Relaxed structures: I4/m Ta4N5(100) on C2/m BiSe2(10-1)

2 cells of Ta4N5(100) on 1 of BiSe2(10-1), with [001] along [010]; the film is strained by −1.8% and −2.4% in the plane and +2.0% along its normal. The learned potential PET-MAD placed the film on the substrate, for up to three pairs of terminations. DFT then relaxed up to 6 Å on each side of the interface, with the rest of the substrate held and the rest of the film rigid, and the same atoms of each slab alone.

The interface (16 Bi, 40 N, 32 Se and 32 Ta atoms), relaxed in r2SCAN+rVV10:
120
Lattice="4.1622 0 0 0 13.4542 0 0 0 51.2" pbc="T T F"
Se 4.155 5.609 6.507
Bi 0.011 1.251 6.889
Se 4.151 12.259 7.52
Se 4.159 8.804 8.037
Bi 2.064 6.585 8.066
Se 2.091 1.563 8.748
Se 2.083 3.751 9.611
Se 0.003 9.661 10.245
Bi 2.079 11.797 10.313
Se 0.001 6.314 10.777
Se 0.001 0.224 11.333
Bi 0 3.767 11.713
Bi 2.081 7.381 12.581
Se 2.081 10.905 12.96
Se 2.081 4.823 13.533
Bi 0 12.743 13.89
Se 2.081 1.449 14.004
Se 0 7.417 14.671
Se 0 9.574 15.627
Se 2.081 2.087 16.295
Bi 0 4.247 16.408
Se 2.081 12.167 16.766
Se 2.081 6.086 17.338
Bi 2.081 9.61 17.717
Bi 0 13.224 18.586
Se 0 3.294 18.965
Se 0 10.666 19.537
Bi 2.081 5.132 19.895
Se 0 7.292 20.008
Se 2.081 13.26 20.675
Se 2.081 1.963 21.632
Se 0 7.931 22.299
Bi 2.081 10.09 22.412
Se 0 4.556 22.77
Se 0 11.929 23.342
Bi 0 1.998 23.722
Bi 2.095 5.517 24.602
Se 2.05 9.018 24.877
Se 2.071 2.972 25.577
Bi 0.027 11.124 25.905
Se 2.106 12.873 26.503
Se 0.009 5.628 26.789
Se 3.984 7.958 27.326
Bi 1.877 8.934 28.926
Se 1.597 1.454 28.999
Bi 3.674 3.294 29.364
Se 1.623 5.336 30.182
Se 1.603 11.859 30.39
Ta 1.629 0.832 31.524
N 3.74 7.566 31.548
N 3.709 0.745 31.605
Ta 1.662 7.473 31.573
N 1.63 2.731 32.252
N 1.652 9.419 32.349
Ta 3.715 2.724 32.375
Ta 3.732 9.422 32.517
Ta 1.64 4.802 32.661
Ta 1.643 11.41 32.791
N 3.721 4.776 33.032
N 3.721 11.495 33.081
Ta 3.727 6.835 33.608
N 1.636 13.44 33.628
Ta 3.716 0.164 33.68
N 1.644 6.709 33.72
N 3.716 2.067 34.357
N 3.727 8.768 34.379
N 1.64 4.123 34.981
N 1.64 10.856 35.005
Ta 3.721 3.968 35.114
Ta 3.721 10.709 35.142
N 3.723 6.077 35.693
N 3.719 12.786 35.749
Ta 1.642 6.104 35.896
Ta 1.638 12.855 35.869
Ta 3.72 1.396 36.329
Ta 3.722 8.144 36.326
N 1.639 1.432 36.561
N 1.641 8.15 36.565
Ta 1.639 3.55 37.093
Ta 1.639 10.277 37.093
N 3.721 3.398 37.243
N 3.721 10.125 37.243
N 1.639 5.438 37.856
N 1.639 12.165 37.856
N 3.72 0.761 38.474
N 3.72 7.488 38.474
Ta 1.641 0.598 38.622
Ta 1.641 7.325 38.622
N 1.637 2.727 39.154
N 1.637 9.454 39.154
Ta 3.716 2.754 39.378
Ta 3.716 9.482 39.378
Ta 1.641 4.763 39.874
N 3.722 4.833 39.921
Ta 1.641 11.49 39.874
N 3.722 11.56 39.921
Ta 3.72 0.149 40.568
Ta 3.72 6.876 40.568
N 1.639 0.029 40.706
N 1.639 6.756 40.706
N 3.718 2.085 41.357
N 3.718 8.812 41.357
Ta 3.72 4.075 42.038
Ta 3.72 10.802 42.038
N 1.638 4.19 42.076
N 1.638 10.918 42.076
N 3.716 6.144 42.66
N 3.716 12.871 42.66
Ta 3.719 1.468 43.194
Ta 1.634 6.182 43.17
Ta 3.719 8.195 43.194
Ta 1.634 12.909 43.17
N 1.641 1.413 43.731
N 1.641 8.14 43.731
Ta 1.64 3.471 43.99
Ta 1.64 10.198 43.99
N 3.723 3.333 44.124
N 3.723 10.06 44.124
N 1.638 5.273 44.762
N 1.638 12 44.762

The slab of C2/m BiSe2(10-1) alone (16 Bi and 32 Se atoms), relaxed in r2SCAN+rVV10:
48
Lattice="4.1622 0 0 0 13.4542 0 0 0 38.4" pbc="T T F"
Se 4.155 5.609 7.613
Bi 0.011 1.251 7.995
Se 4.151 12.259 8.626
Se 4.159 8.804 9.143
Bi 2.064 6.585 9.173
Se 2.091 1.563 9.854
Se 2.083 3.751 10.717
Se 0.003 9.661 11.352
Bi 2.079 11.797 11.419
Se 0.001 6.314 11.883
Se 0.001 0.224 12.44
Bi 0 3.767 12.819
Bi 2.081 7.381 13.688
Se 2.081 10.905 14.067
Se 2.081 4.823 14.639
Bi 0 12.743 14.997
Se 2.081 1.449 15.11
Se 0 7.417 15.777
Se 0 9.574 16.734
Se 2.081 2.087 17.401
Bi 0 4.247 17.514
Se 2.081 12.167 17.872
Se 2.081 6.086 18.444
Bi 2.081 9.61 18.824
Bi 0 13.224 19.692
Se 0 3.294 20.071
Se 0 10.666 20.643
Bi 2.081 5.132 21.001
Se 0 7.292 21.115
Se 2.081 13.26 21.782
Se 2.081 1.963 22.738
Se 0 7.931 23.405
Bi 2.081 10.09 23.519
Se 0 4.556 23.876
Se 0 11.929 24.449
Bi 0 1.998 24.828
Bi 1.991 5.654 25.605
Se 2.098 9.173 26.093
Se 2.101 3.104 26.583
Bi 0.023 11.072 27.058
Se 2.082 13.189 27.181
Se 4.099 5.686 27.708
Se 0.475 7.829 28.686
Bi 0.082 2.853 29.263
Se 2.103 0.6 29.387
Se 1.736 10.372 30.062
Bi 2.512 8.023 30.564
Se 2.128 3.874 30.798

The strained slab of I4/m Ta4N5(100) alone (40 N and 32 Ta atoms), relaxed in r2SCAN+rVV10:
72
Lattice="4.1622 0 0 0 13.4542 0 0 0 26.88" pbc="T T F"
N 3.728 0.678 6.772
N 3.728 7.405 6.772
Ta 1.647 0.663 7.098
Ta 1.647 7.39 7.098
N 1.647 2.766 7.285
N 1.647 9.493 7.285
Ta 3.728 2.6 7.782
Ta 3.728 9.327 7.782
Ta 1.647 4.627 8.241
Ta 1.647 11.354 8.241
N 3.728 4.685 8.342
N 3.728 11.412 8.342
Ta 3.728 0.035 8.903
Ta 3.728 6.762 8.903
N 1.647 0.029 9.052
N 1.647 6.756 9.052
N 3.728 2.011 9.678
N 3.728 8.738 9.678
N 1.647 4.151 10.299
N 1.647 10.878 10.299
Ta 3.728 3.918 10.429
Ta 3.728 10.645 10.429
N 3.728 6.045 10.982
N 3.728 12.772 10.982
Ta 1.647 6.113 11.207
Ta 1.647 12.841 11.207
Ta 3.728 1.396 11.635
Ta 3.728 8.123 11.635
N 1.647 1.413 11.887
N 1.647 8.14 11.887
Ta 1.647 3.541 12.402
Ta 1.647 10.268 12.402
N 3.729 3.389 12.551
N 3.729 10.116 12.551
N 1.646 5.429 13.165
N 1.646 12.156 13.165
N 3.728 0.753 13.783
N 3.728 7.48 13.783
Ta 1.649 0.589 13.93
Ta 1.649 7.316 13.93
N 1.645 2.719 14.463
N 1.645 9.446 14.463
Ta 3.724 2.746 14.687
Ta 3.724 9.473 14.687
Ta 1.649 4.754 15.182
N 3.73 4.825 15.229
Ta 1.649 11.481 15.182
N 3.73 11.552 15.229
Ta 3.728 0.14 15.877
Ta 3.728 6.867 15.877
N 1.647 0.02 16.014
N 1.647 6.747 16.014
N 3.726 2.076 16.666
N 3.726 8.803 16.666
Ta 3.728 4.067 17.347
Ta 3.728 10.794 17.347
N 1.646 4.182 17.385
N 1.646 10.909 17.385
N 3.724 6.136 17.968
N 3.724 12.863 17.968
Ta 3.727 1.459 18.503
Ta 1.643 6.174 18.479
Ta 3.727 8.186 18.503
Ta 1.643 12.901 18.479
N 1.649 1.404 19.04
N 1.649 8.131 19.04
Ta 1.648 3.462 19.299
Ta 1.648 10.19 19.299
N 3.731 3.324 19.432
N 3.731 10.052 19.432
N 1.646 5.264 20.071
N 1.646 11.991 20.071

The interface (16 Bi, 40 N, 32 Se and 32 Ta atoms), relaxed in r2SCAN+rVV10:
120
Lattice="4.1622 0 0 0 13.4542 0 0 0 51.2" pbc="T T F"
Se 4.155 5.609 6.782
Bi 0.011 1.251 7.164
Se 4.151 12.259 7.795
Bi 2.064 6.585 8.341
Se 4.159 8.804 8.312
Se 2.091 1.563 9.023
Se 2.083 3.751 9.886
Se 0.003 9.661 10.52
Bi 2.079 11.797 10.588
Se 0.001 6.314 11.052
Se 0.001 0.224 11.608
Bi 0 3.767 11.988
Bi 2.081 7.381 12.856
Se 2.081 10.905 13.235
Se 2.081 4.823 13.808
Bi 0 12.743 14.165
Se 2.081 1.449 14.279
Se 0 7.417 14.946
Se 0 9.574 15.902
Se 2.081 2.087 16.57
Bi 0 4.247 16.683
Se 2.081 12.167 17.041
Se 2.081 6.086 17.613
Bi 2.081 9.61 17.992
Bi 0 13.224 18.86
Se 0 3.294 19.24
Se 0 10.666 19.812
Bi 2.081 5.132 20.17
Se 0 7.292 20.283
Se 2.081 13.26 20.95
Se 2.081 1.963 21.907
Se 0 7.931 22.574
Bi 2.081 10.09 22.687
Se 0 4.556 23.045
Se 0 11.929 23.617
Bi 0 1.998 23.997
Bi 2.081 5.552 24.894
Se 2.082 9.113 25.212
Se 2.082 3.006 25.852
Bi 0.001 10.952 26.142
Se 2.082 13.05 26.401
Se 0.001 5.662 26.976
Se 0.006 7.917 27.715
Se 2.085 13.283 28.756
Bi 0.006 1.933 29.028
Bi 2.089 7.612 29.683
Se 2.086 3.696 29.843
Se 2.087 10.227 29.799
N 0.006 1.137 31.096
N 0.006 7.727 31.223
N 2.088 12.603 31.727
Ta 0.007 12.684 31.821
N 2.088 5.885 31.857
Ta 0.007 5.876 31.988
N 0.006 3.852 32.404
N 0.006 10.633 32.376
Ta 2.087 10.613 32.403
Ta 2.087 3.885 32.524
Ta 0.006 1.859 32.867
Ta 0.006 8.663 32.904
N 2.087 8.587 33.232
N 2.087 1.84 33.258
Ta 2.088 13.13 33.821
N 0.007 13.353 33.832
Ta 2.088 6.411 33.912
N 0.007 6.645 33.892
N 2.088 11.256 34.49
N 2.088 4.519 34.559
N 0.006 2.495 35.18
N 0.006 9.199 35.167
Ta 2.087 2.624 35.304
Ta 2.087 9.395 35.289
N 2.088 0.515 35.864
N 2.088 7.28 35.916
Ta 0.007 0.518 36.079
Ta 0.007 7.239 36.098
Ta 2.089 5.207 36.538
Ta 2.089 11.902 36.5
N 0.008 5.176 36.766
N 0.008 11.903 36.766
Ta 0.006 3.048 37.288
Ta 0.006 9.775 37.288
N 2.087 3.2 37.437
N 2.087 9.927 37.437
N 0.005 1.16 38.05
N 0.005 7.887 38.05
N 2.087 5.837 38.668
N 2.087 12.564 38.668
Ta 0.007 6 38.816
Ta 0.007 12.728 38.816
N 0.004 3.866 39.339
N 0.004 10.593 39.339
Ta 2.084 3.815 39.566
Ta 2.084 10.542 39.566
Ta 0.008 1.838 40.044
Ta 0.008 8.565 40.044
N 2.089 1.746 40.197
N 2.089 8.473 40.197
Ta 2.087 6.381 40.803
Ta 2.087 13.108 40.803
N 0.006 6.519 40.889
N 0.006 13.247 40.889
N 2.081 4.422 41.543
N 2.081 11.149 41.543
N 0.006 2.468 42.189
N 0.006 9.195 42.189
Ta 2.087 2.454 42.295
Ta 2.087 9.181 42.295
Ta 0.004 0.29 42.887
Ta 0.004 7.018 42.887
N 2.089 0.405 43.011
N 2.089 7.132 43.011
Ta 2.088 5.055 43.409
Ta 2.088 11.782 43.409
N 0.009 5.155 43.847
N 0.009 11.882 43.847
Ta 0.005 3.122 44.131
Ta 0.005 9.849 44.131
N 2.088 3.141 44.407
N 2.088 9.868 44.407

The strained slab of I4/m Ta4N5(100) alone (40 N and 32 Ta atoms), relaxed in r2SCAN+rVV10:
72
Lattice="4.1622 0 0 0 13.4542 0 0 0 26.88" pbc="T T F"
N 0.017 1.016 6.874
N 0.017 7.743 6.874
N 2.098 5.751 7.371
N 2.098 12.478 7.371
Ta 0.017 5.92 7.519
Ta 0.017 12.647 7.519
N 0.017 3.865 7.965
N 0.017 10.592 7.965
Ta 2.098 3.913 8.367
Ta 2.098 10.64 8.367
Ta 0.017 1.883 8.493
Ta 0.017 8.61 8.493
N 2.098 1.843 8.941
N 2.098 8.57 8.941
Ta 2.098 6.482 9.478
N 0.017 6.608 9.493
Ta 2.098 13.209 9.478
N 0.017 13.335 9.493
N 2.098 4.539 10.234
N 2.098 11.266 10.234
N 0.017 2.471 10.841
N 0.017 9.198 10.841
Ta 2.098 2.583 10.987
Ta 2.098 9.31 10.987
N 2.098 0.506 11.546
N 2.098 7.233 11.546
Ta 0.017 0.515 11.771
Ta 0.017 7.242 11.771
Ta 2.099 5.191 12.189
Ta 2.099 11.918 12.189
N 0.018 5.171 12.435
N 0.018 11.898 12.435
Ta 0.016 3.044 12.957
Ta 0.016 9.771 12.957
N 2.097 3.195 13.106
N 2.097 9.923 13.106
N 0.015 1.155 13.72
N 0.015 7.882 13.72
N 2.097 5.832 14.338
N 2.097 12.559 14.338
Ta 0.017 5.996 14.485
Ta 0.017 12.723 14.485
N 0.014 3.861 15.008
N 0.014 10.588 15.008
Ta 2.095 3.811 15.236
Ta 2.095 10.538 15.236
Ta 0.018 1.833 15.713
Ta 0.018 8.56 15.713
N 2.099 1.741 15.867
N 2.099 8.468 15.867
Ta 2.097 6.376 16.472
Ta 2.097 13.104 16.472
N 0.017 6.515 16.558
N 0.017 13.242 16.558
N 2.091 4.417 17.212
N 2.091 11.144 17.212
N 0.016 2.463 17.858
N 0.016 9.19 17.858
Ta 2.097 2.449 17.964
Ta 2.097 9.176 17.964
Ta 0.014 0.286 18.556
Ta 0.014 7.013 18.556
N 2.099 0.4 18.68
N 2.099 7.128 18.68
Ta 2.098 5.05 19.078
Ta 2.098 11.777 19.078
N 0.019 5.15 19.516
N 0.019 11.877 19.516
Ta 0.015 3.117 19.8
Ta 0.015 9.844 19.8
N 2.099 3.136 20.076
N 2.099 9.864 20.076
